Relaxed crystal structures

Cs2KCuF6 (Fm-3m), relaxed in r2SCAN+rVV10:
{"group": "Fm-3m", "cell": {"a": 8.872}, "sites": [["Cs", "8c", 0.25, 0.25, 0.25], ["K", "4a", 0, 0, 0], ["Cu", "4b", 0.5, 0.5, 0.5], ["F", "24e", 0.2863, 0, 0]]}

Cs2TlIO6 (Fm-3m), relaxed in r2SCAN+rVV10:
{"group": "Fm-3m", "cell": {"a": 8.528}, "sites": [["Cs", "8c", 0.25, 0.25, 0.25], ["I", "4a", 0, 0, 0], ["Tl", "4b", 0.5, 0.5, 0.5], ["O", "24e", 0.2242, 0, 0]]}

Cs2InIO6 (R-3m), relaxed in r2SCAN+rVV10:
{"group": "R-3m", "cell": {"a": 6.16, "c": 29.156}, "sites": [["Cs", "6c", 0, 0, 0.1309], ["Cs", "6c", 0, 0, 0.2769], ["In", "6c", 0, 0, 0.4011], ["I", "3a", 0, 0, 0], ["I", "3b", 0, 0, 0.5], ["O", "18h", 0.1385, -0.1385, 0.4594], ["O", "18h", 0.1868, -0.1868, 0.6292]]}

Cs2GaIO6 (P-3m1), relaxed in r2SCAN+rVV10:
{"group": "P-3m1", "cell": {"a": 6.382, "c": 5.178}, "sites": [["Cs", "2d", "1/3", "2/3", 0.7341], ["I", "1a", 0, 0, 0], ["Ga", "1b", 0, 0, 0.5], ["O", "6i", 0.1328, -0.1328, 0.2322]]}

Cs2TlAgF6 (Fm-3m), relaxed in r2SCAN+rVV10:
{"group": "Fm-3m", "cell": {"a": 9.088}, "sites": [["Cs", "8c", 0.25, 0.25, 0.25], ["Ag", "4a", 0, 0, 0], ["Tl", "4b", 0.5, 0.5, 0.5], ["F", "24e", 0.2605, 0, 0]]}

Cs2CdPdF6 (Fm-3m), relaxed in r2SCAN+rVV10:
{"group": "Fm-3m", "cell": {"a": 8.813}, "sites": [["Cs", "8c", 0.25, 0.25, 0.25], ["Pd", "4a", 0, 0, 0], ["Cd", "4b", 0.5, 0.5, 0.5], ["F", "24e", 0.2478, 0, 0]]}

Cs2ZnPdF6 (Fm-3m), relaxed in r2SCAN+rVV10:
{"group": "Fm-3m", "cell": {"a": 8.545}, "sites": [["Cs", "8c", 0.25, 0.25, 0.25], ["Pd", "4a", 0, 0, 0], ["Zn", "4b", 0.5, 0.5, 0.5], ["F", "24e", 0.2593, 0, 0]]}

Cs2PbTeO6 (Fm-3m), relaxed in r2SCAN+rVV10:
{"group": "Fm-3m", "cell": {"a": 8.488}, "sites": [["Cs", "8c", 0.25, 0.25, 0.25], ["Te", "4a", 0, 0, 0], ["Pb", "4b", 0.5, 0.5, 0.5], ["O", "24e", 0.2312, 0, 0]]}

Cs2PoTeO6 (Fm-3m), relaxed in r2SCAN+rVV10:
{"group": "Fm-3m", "cell": {"a": 8.484}, "sites": [["Cs", "8c", 0.25, 0.25, 0.25], ["Te", "4a", 0, 0, 0], ["Po", "4b", 0.5, 0.5, 0.5], ["O", "24e", 0.2323, 0, 0]]}

PoO2 (Fm-3m), relaxed in r2SCAN+rVV10:
{"group": "Fm-3m", "cell": {"a": 5.438}, "sites": [["Po", "4a", 0, 0, 0], ["O", "8c", 0.25, 0.25, 0.25]]}

Cs2CuPdF6 (I4/mmm), relaxed in r2SCAN+rVV10:
{"group": "I4/mmm", "cell": {"a": 5.882, "c": 9.108}, "sites": [["Cs", "4d", 0, 0.5, 0.25], ["Pd", "2a", 0, 0, 0], ["Cu", "2b", 0, 0, 0.5], ["F", "4e", 0, 0, 0.2331], ["F", "8h", 0.2682, 0.2682, 0]]}

Cs2ZnPdF6 (Fm-3m), relaxed in r2SCAN:
{"group": "Fm-3m", "cell": {"a": 8.594}, "sites": [["Cs", "8c", 0.25, 0.25, 0.25], ["Pd", "4a", 0, 0, 0], ["Zn", "4b", 0.5, 0.5, 0.5], ["F", "24e", 0.2594, 0, 0]]}
